Relaxed structures from a DFT study of the ligand transfer F* + SiCl2(CH3)2 → Cl* + SiFCl(CH3)2, which hands Cl to a top Ti atom (originally bonded to 4 O and 2 F) on fluorinated anatase TiO2(101), with 10.3 F per nm²

They can include metastable forms and reference structures, such as a clean host or a free molecule. Learned potentials proposed many of the starting structures, and made any amorphous part.

A slab (C2Cl2F24H6O84SiTi48), relaxed in r2SCAN+rVV10 with the first 42 atoms held:
167
Lattice="11.3252 0 0 0 10.2475 0 0 0 32.5" pbc="T T F"
F 3.767 3.546 6.002
F 7.538 3.544 6.002
F 11.314 3.545 6
F 1.879 8.669 6.002
F 5.65 8.667 6.001
F 9.429 8.669 6.001
F 3.764 1.224 7.089
F 7.542 1.224 7.09
F 11.317 1.224 7.089
F 1.877 6.347 7.089
F 5.652 6.347 7.089
F 9.429 6.348 7.089
Ti 3.766 3.128 7.697
Ti 7.542 3.128 7.697
Ti 11.317 3.127 7.695
Ti 1.878 8.25 7.697
Ti 5.652 8.25 7.697
Ti 9.428 8.251 7.696
O 1.878 3.411 7.979
O 5.653 3.412 7.982
O 9.428 3.411 7.98
O 3.765 8.535 7.982
O 7.541 8.535 7.98
O 11.316 8.536 7.98
O 3.765 4.921 8.495
O 7.541 4.921 8.493
O 11.316 4.92 8.493
O 1.878 10.044 8.495
O 5.653 10.044 8.493
O 9.428 10.045 8.494
Ti 3.766 0.142 8.724
Ti 7.541 0.141 8.724
Ti 11.317 0.142 8.724
Ti 1.879 5.265 8.725
Ti 5.654 5.265 8.725
Ti 9.43 5.266 8.725
O 3.767 1.957 9.402
O 7.542 1.957 9.403
O 11.316 1.958 9.403
O 1.879 7.081 9.402
O 5.655 7.081 9.403
O 9.43 7.081 9.403
O 1.878 4.926 10.567
O 5.653 4.926 10.568
O 9.429 4.926 10.567
O 3.766 10.05 10.567
O 7.541 10.049 10.567
O 11.316 10.049 10.568
Ti 3.766 1.678 11.264
Ti 7.541 1.679 11.264
Ti 11.316 1.678 11.264
Ti 1.878 6.802 11.265
Ti 5.654 6.804 11.265
Ti 9.429 6.802 11.265
O 1.878 2.027 11.464
O 5.654 2.027 11.464
O 9.429 2.027 11.464
O 3.766 7.151 11.464
O 7.542 7.151 11.464
O 11.317 7.151 11.464
O 3.766 3.504 12.031
O 7.541 3.505 12.029
O 11.317 3.504 12.03
O 1.879 8.629 12.031
O 5.654 8.629 12.031
O 9.429 8.628 12.032
Ti 1.878 3.855 12.224
Ti 5.654 3.855 12.22
Ti 9.429 3.855 12.222
Ti 3.765 8.98 12.223
Ti 7.542 8.98 12.222
Ti 11.317 8.98 12.223
O 3.765 0.591 12.905
O 7.542 0.591 12.905
O 11.316 0.592 12.907
O 1.879 5.714 12.905
O 5.654 5.716 12.904
O 9.43 5.714 12.904
O 1.878 3.56 14.097
O 5.654 3.561 14.094
O 9.428 3.559 14.094
O 3.766 8.683 14.096
O 7.54 8.685 14.096
O 11.318 8.685 14.098
Ti 3.765 0.294 14.775
Ti 7.541 0.294 14.773
Ti 11.316 0.291 14.775
Ti 1.878 5.418 14.775
Ti 5.653 5.417 14.771
Ti 9.429 5.417 14.774
O 1.878 0.647 14.973
O 5.654 0.647 14.969
O 9.429 0.648 14.971
O 3.766 5.773 14.968
O 7.542 5.769 14.97
O 11.317 5.771 14.971
O 3.766 2.121 15.543
O 7.541 2.122 15.545
O 11.316 2.121 15.546
O 1.878 7.245 15.547
O 5.654 7.244 15.546
O 9.43 7.245 15.539
Ti 5.654 2.466 15.748
Ti 9.43 2.466 15.749
Ti 7.542 7.587 15.747
Ti 1.878 2.465 15.751
Ti 3.767 7.589 15.751
Ti 11.316 7.588 15.754
O 1.881 4.355 16.429
O 5.647 4.352 16.426
O 9.433 4.354 16.426
O 3.767 9.478 16.428
O 7.544 9.479 16.429
O 11.312 9.477 16.433
O 1.878 2.202 17.613
O 5.653 2.199 17.61
O 9.431 2.202 17.613
O 3.763 7.326 17.612
O 7.553 7.322 17.606
O 11.311 7.322 17.614
Ti 1.878 4.046 18.262
Ti 5.654 4.051 18.259
Ti 9.431 4.05 18.261
Ti 3.765 9.17 18.261
Ti 7.543 9.163 18.257
Ti 11.315 9.164 18.265
O 3.765 4.383 18.509
O 7.542 4.389 18.488
O 11.317 4.39 18.502
O 1.879 9.509 18.504
O 5.653 9.511 18.499
O 9.427 9.497 18.523
O 3.767 0.76 19.038
O 7.542 0.757 19.032
O 11.315 0.757 19.038
O 1.881 5.883 19.042
O 5.652 5.885 19.024
O 9.428 5.883 19.054
Ti 1.876 1.046 19.329
Ti 5.654 1.049 19.313
Ti 9.427 1.05 19.322
Ti 3.767 6.17 19.329
Ti 7.543 6.163 19.335
Ti 11.318 6.17 19.344
F 1.873 2.951 19.909
F 5.663 2.955 19.904
F 9.423 2.963 19.902
F 0.015 8.07 19.913
F 3.773 8.079 19.909
F 7.498 8.061 19.902
F 1.882 0.625 21.022
F 5.664 0.629 21.016
F 9.423 0.673 21.026
F 0.007 5.731 21.03
F 7.503 5.682 21.011
F 3.784 5.756 21.026
H 5.943 8.381 21.89
Cl 9.259 7.986 22.593
H 6.081 6.871 22.816
H 7.595 0.66 22.869
C 6.064 7.958 22.889
H 5.199 8.251 23.488
Si 7.607 8.599 23.682
C 7.663 0.188 23.85
H 8.591 0.509 24.325
H 6.824 0.533 24.459
Cl 7.778 7.748 25.547

A slab (C2Cl2F24H6O84SiTi48), relaxed in r2SCAN+rVV10 with the first 42 atoms held:
167
Lattice="11.3252 0 0 0 10.2475 0 0 0 32.5" pbc="T T F"
F 3.767 3.546 6.002
F 7.538 3.544 6.002
F 11.314 3.545 6
F 1.879 8.669 6.002
F 5.65 8.667 6.001
F 9.429 8.669 6.001
F 3.764 1.224 7.089
F 7.542 1.224 7.09
F 11.317 1.224 7.089
F 1.877 6.347 7.089
F 5.652 6.347 7.089
F 9.429 6.348 7.089
Ti 3.766 3.128 7.697
Ti 7.542 3.128 7.697
Ti 11.317 3.127 7.695
Ti 1.878 8.25 7.697
Ti 5.652 8.25 7.697
Ti 9.428 8.251 7.696
O 1.878 3.411 7.979
O 5.653 3.412 7.982
O 9.428 3.411 7.98
O 3.765 8.535 7.982
O 7.541 8.535 7.98
O 11.316 8.536 7.98
O 3.765 4.921 8.495
O 7.541 4.921 8.493
O 11.316 4.92 8.493
O 1.878 10.044 8.495
O 5.653 10.044 8.493
O 9.428 10.045 8.494
Ti 3.766 0.142 8.724
Ti 7.541 0.141 8.724
Ti 11.317 0.142 8.724
Ti 1.879 5.265 8.725
Ti 5.654 5.265 8.725
Ti 9.43 5.266 8.725
O 3.767 1.957 9.402
O 7.542 1.957 9.403
O 11.316 1.958 9.403
O 1.879 7.081 9.402
O 5.655 7.081 9.403
O 9.43 7.081 9.403
O 1.878 4.926 10.568
O 5.654 4.926 10.568
O 9.429 4.926 10.568
O 3.766 10.05 10.568
O 7.54 10.05 10.567
O 11.316 10.05 10.568
Ti 3.766 1.678 11.264
Ti 7.541 1.68 11.263
Ti 11.316 1.679 11.264
Ti 1.878 6.802 11.265
Ti 5.653 6.803 11.265
Ti 9.429 6.802 11.264
O 1.879 2.028 11.464
O 5.653 2.028 11.464
O 9.429 2.028 11.463
O 3.766 7.151 11.463
O 7.541 7.151 11.464
O 11.316 7.151 11.464
O 3.766 3.505 12.031
O 7.541 3.505 12.03
O 11.316 3.505 12.031
O 1.879 8.628 12.031
O 5.653 8.628 12.03
O 9.429 8.629 12.03
Ti 1.879 3.856 12.223
Ti 5.653 3.856 12.222
Ti 9.428 3.855 12.223
Ti 3.766 8.98 12.223
Ti 7.541 8.979 12.221
Ti 11.316 8.981 12.222
O 3.766 0.591 12.906
O 7.541 0.592 12.905
O 11.317 0.592 12.905
O 1.879 5.715 12.906
O 5.653 5.715 12.906
O 9.429 5.715 12.905
O 1.878 3.56 14.097
O 5.654 3.561 14.097
O 9.428 3.56 14.096
O 3.767 8.684 14.097
O 7.54 8.684 14.095
O 11.316 8.686 14.096
Ti 3.766 0.293 14.774
Ti 7.541 0.295 14.772
Ti 11.316 0.294 14.774
Ti 1.879 5.416 14.774
Ti 5.653 5.417 14.774
Ti 9.429 5.418 14.774
O 1.878 0.648 14.971
O 5.653 0.648 14.971
O 9.429 0.649 14.969
O 3.766 5.771 14.971
O 7.541 5.772 14.969
O 11.317 5.771 14.971
O 3.766 2.122 15.544
O 7.541 2.121 15.546
O 11.316 2.122 15.545
O 1.879 7.246 15.542
O 5.653 7.245 15.545
O 9.428 7.245 15.542
Ti 7.541 7.589 15.746
Ti 11.317 7.589 15.749
Ti 1.879 2.465 15.752
Ti 5.653 2.465 15.751
Ti 9.429 2.466 15.751
Ti 3.765 7.589 15.752
O 1.881 4.354 16.43
O 5.654 4.355 16.43
O 9.427 4.355 16.427
O 3.765 9.478 16.43
O 7.544 9.478 16.425
O 11.315 9.479 16.429
O 1.878 2.2 17.615
O 5.65 2.201 17.613
O 9.431 2.202 17.612
O 3.764 7.324 17.614
O 7.542 7.325 17.61
O 11.317 7.323 17.607
Ti 1.879 4.042 18.262
Ti 5.651 4.044 18.262
Ti 9.432 4.049 18.261
Ti 3.765 9.17 18.262
Ti 7.542 9.177 18.257
Ti 11.316 9.167 18.261
O 3.766 4.384 18.508
O 7.541 4.386 18.505
O 11.318 4.385 18.5
O 1.878 9.51 18.506
O 5.653 9.508 18.502
O 9.43 9.509 18.508
O 3.767 0.758 19.043
O 7.54 0.763 19.021
O 1.879 5.881 19.046
O 5.653 5.884 19.037
O 9.43 5.885 19.031
O 11.316 0.757 19.05
Ti 1.878 1.044 19.34
Ti 5.653 1.045 19.328
Ti 9.43 1.05 19.327
Ti 3.766 6.171 19.333
Ti 7.541 6.173 19.313
Ti 11.319 6.17 19.331
F 1.876 2.95 19.912
F 5.655 2.949 19.91
F 9.433 2.959 19.906
F 3.768 8.076 19.91
F 7.539 8.083 19.902
F 11.322 8.066 19.898
F 1.889 0.623 21.03
F 5.675 0.619 21.022
F 9.388 0.652 21.024
F 11.299 5.734 21.022
F 3.775 5.751 21.026
F 7.552 5.781 21.02
H 7.854 8.645 22.251
H 9.402 5.941 22.914
Cl 11.145 8.811 22.972
C 7.98 8.932 23.296
H 8.055 10.019 23.345
H 7.093 8.62 23.85
C 9.474 6.289 23.946
Si 9.488 8.134 24.005
H 10.386 5.881 24.384
H 8.619 5.9 24.503
Cl 9.698 8.74 25.96

A slab (C2Cl2F24H6O84SiTi48), relaxed in r2SCAN+rVV10 with the first 42 atoms held:
167
Lattice="11.3252 0 0 0 10.2475 0 0 0 32.5" pbc="T T F"
F 3.767 3.546 6.002
F 7.538 3.544 6.002
F 11.314 3.545 6
F 1.879 8.669 6.002
F 5.65 8.667 6.001
F 9.429 8.669 6.001
F 3.764 1.224 7.089
F 7.542 1.224 7.09
F 11.317 1.224 7.089
F 1.877 6.347 7.089
F 5.652 6.347 7.089
F 9.429 6.348 7.089
Ti 3.766 3.128 7.697
Ti 7.542 3.128 7.697
Ti 11.317 3.127 7.695
Ti 1.878 8.25 7.697
Ti 5.652 8.25 7.697
Ti 9.428 8.251 7.696
O 1.878 3.411 7.979
O 5.653 3.412 7.982
O 9.428 3.411 7.98
O 3.765 8.535 7.982
O 7.541 8.535 7.98
O 11.316 8.536 7.98
O 3.765 4.921 8.495
O 7.541 4.921 8.493
O 11.316 4.92 8.493
O 1.878 10.044 8.495
O 5.653 10.044 8.493
O 9.428 10.045 8.494
Ti 3.766 0.142 8.724
Ti 7.541 0.141 8.724
Ti 11.317 0.142 8.724
Ti 1.879 5.265 8.725
Ti 5.654 5.265 8.725
Ti 9.43 5.266 8.725
O 3.767 1.957 9.402
O 7.542 1.957 9.403
O 11.316 1.958 9.403
O 1.879 7.081 9.402
O 5.655 7.081 9.403
O 9.43 7.081 9.403
O 1.877 4.926 10.568
O 5.654 4.926 10.568
O 9.429 4.926 10.568
O 3.766 10.05 10.567
O 7.54 10.049 10.567
O 11.315 10.05 10.568
Ti 3.766 1.679 11.264
Ti 7.541 1.679 11.264
Ti 11.316 1.678 11.264
Ti 1.878 6.802 11.265
Ti 5.653 6.802 11.264
Ti 9.428 6.802 11.265
O 1.878 2.027 11.464
O 5.654 2.027 11.464
O 9.429 2.027 11.464
O 3.766 7.151 11.464
O 7.541 7.15 11.464
O 11.316 7.151 11.465
O 3.766 3.504 12.03
O 7.541 3.504 12.031
O 11.316 3.504 12.032
O 1.878 8.628 12.03
O 5.653 8.628 12.031
O 9.428 8.628 12.03
Ti 1.878 3.855 12.223
Ti 5.653 3.855 12.223
Ti 9.429 3.856 12.223
Ti 3.766 8.98 12.221
Ti 7.541 8.98 12.221
Ti 11.316 8.979 12.223
O 3.765 0.591 12.905
O 7.542 0.591 12.905
O 11.315 0.591 12.906
O 1.878 5.714 12.906
O 5.653 5.715 12.905
O 9.428 5.714 12.906
O 1.879 3.56 14.096
O 5.653 3.56 14.095
O 9.428 3.56 14.098
O 3.765 8.684 14.095
O 7.54 8.684 14.096
O 11.315 8.683 14.096
Ti 3.765 0.294 14.773
Ti 7.541 0.294 14.773
Ti 11.315 0.293 14.773
Ti 1.877 5.417 14.774
Ti 5.653 5.417 14.773
Ti 9.428 5.416 14.775
O 1.877 0.648 14.97
O 5.653 0.647 14.968
O 9.428 0.647 14.972
O 3.765 5.771 14.97
O 7.54 5.771 14.971
O 11.315 5.77 14.972
O 3.765 2.12 15.545
O 7.541 2.121 15.543
O 11.315 2.121 15.545
O 1.877 7.244 15.543
O 5.653 7.244 15.545
O 9.428 7.245 15.543
Ti 3.765 7.589 15.748
Ti 7.54 7.589 15.747
Ti 1.877 2.464 15.751
Ti 5.653 2.463 15.75
Ti 9.428 2.465 15.753
Ti 11.315 7.587 15.752
O 1.876 4.353 16.428
O 5.653 4.351 16.426
O 9.427 4.354 16.433
O 3.765 9.478 16.427
O 7.539 9.478 16.428
O 11.317 9.476 16.429
O 1.875 2.2 17.612
O 5.656 2.197 17.61
O 9.428 2.2 17.615
O 3.761 7.325 17.609
O 7.544 7.325 17.61
O 11.313 7.322 17.613
Ti 1.876 4.044 18.261
Ti 5.651 4.047 18.258
Ti 9.429 4.041 18.265
Ti 3.763 9.17 18.259
Ti 7.541 9.172 18.261
Ti 11.316 9.167 18.261
O 3.763 4.381 18.502
O 7.541 4.379 18.509
O 11.314 4.385 18.508
O 1.877 9.505 18.506
O 5.653 9.509 18.502
O 9.428 9.509 18.501
O 3.763 0.759 19.03
O 7.541 0.758 19.046
O 11.316 0.758 19.038
O 1.88 5.883 19.036
O 5.65 5.885 19.009
O 9.426 5.878 19.057
Ti 1.876 1.045 19.33
Ti 5.651 1.044 19.325
Ti 9.429 1.043 19.334
Ti 3.766 6.169 19.321
Ti 7.541 6.173 19.315
Ti 11.317 6.169 19.338
F 1.878 2.95 19.908
F 9.433 2.944 19.914
F 5.639 2.953 19.905
F 3.768 8.074 19.905
F 7.542 8.075 19.905
F 11.311 8.074 19.909
F 1.884 0.625 21.023
F 5.635 0.621 21.019
F 9.439 0.606 21.024
F 0.022 5.749 21.027
F 3.797 5.747 21.016
F 7.477 5.754 21.012
H 7.407 3.262 21.801
H 8.386 2.194 22.823
C 7.503 2.833 22.8
H 6.625 2.214 22.999
H 6.079 5.848 23.159
Cl 9.353 5.264 23.66
Si 7.641 4.183 24.055
C 6.192 5.326 24.11
H 5.278 4.761 24.307
H 6.312 6.067 24.901
Cl 7.87 3.32 25.909
